Relaxed point defects in ScBiS3 (Pnma)

Each is one defect in a periodic cell, named by the atoms that it adds and removes. Nearby atoms may have rearranged, and its site needn't be the most stable one. Unless it was free, the lattice is the bulk crystal's, which may come from another functional.

One interstitial Bi atom (Bi13S36Sc12, charge +6, atomic moments summing to 0.7 μB), loosely relaxed in r2SCAN+rVV10:
61
Lattice="9.3173 -3.8267 0 0 -11.48 0 0 0 -13.01" pbc="T T T"
S 6.21 -10.76 -12.908
S 6.321 -6.754 -12.842
S 6.302 -3.089 -12.821
Sc 1.645 -10.599 -12.612
Sc 1.491 -6.844 -12.605
Sc 1.47 -2.895 -12.512
S 3.293 -4.927 -12.092
S 0.091 -0.933 -11.607
Bi 4.815 -8.967 -11.464
S 0.246 -8.683 -11.54
S 0.127 -4.93 -11.532
Bi 4.397 -12.64 -11.024
Bi 5.758 -5.058 -10.941
S 3.009 -10.552 -10.43
S 2.134 -2.214 -10.089
S 3.727 -7.177 -9.781
Bi 2.375 -4.77 -9.548
S 7.169 -10.455 -9.352
S 7.334 -14.276 -9.287
S 7.348 -6.585 -9.234
Bi 8.95 -12.332 -8.682
Bi 9.078 -4.656 -8.44
Bi 8.697 -8.616 -8.287
S 4.474 -8.193 -8.152
S 4.602 -12.418 -8.029
S 4.602 -4.543 -8.019
Sc 6.039 -10.63 -7.059
Sc 6.078 -6.464 -6.978
Sc 6.09 -2.692 -6.996
S 1.382 -10.426 -6.914
S 1.401 -6.525 -6.881
S 1.379 -2.835 -6.827
S 7.706 -12.307 -6.24
S 7.672 -4.648 -6.192
Sc 3.019 -12.346 -6.088
Sc 2.907 -8.51 -6.066
S 7.367 -8.541 -6.105
Sc 3.023 -4.651 -5.918
S 4.399 -10.378 -5.173
S 4.423 -6.647 -5.089
S 4.464 -2.757 -5.04
Bi 0.126 -10.449 -4.446
Bi 0.172 -6.604 -4.368
Bi 0.184 -2.797 -4.364
S 1.813 -8.53 -3.798
S 1.829 -0.87 -3.804
S 1.881 -4.724 -3.677
S 6.703 -4.882 -2.976
S 6.636 -12.555 -2.822
S 6.573 -8.699 -2.809
Bi 4.934 -6.743 -2.429
Bi 4.863 -10.661 -2.337
Bi 4.969 -2.975 -2.336
S 0.027 -10.569 -1.551
S 9.279 -10.646 -1.505
S 9.313 -6.849 -1.501
Sc 7.965 -4.848 -0.744
Sc 7.913 -12.629 -0.485
Sc 7.927 -8.741 -0.543
S 3.21 -8.637 -0.485
S 3.162 -12.63 -0.398
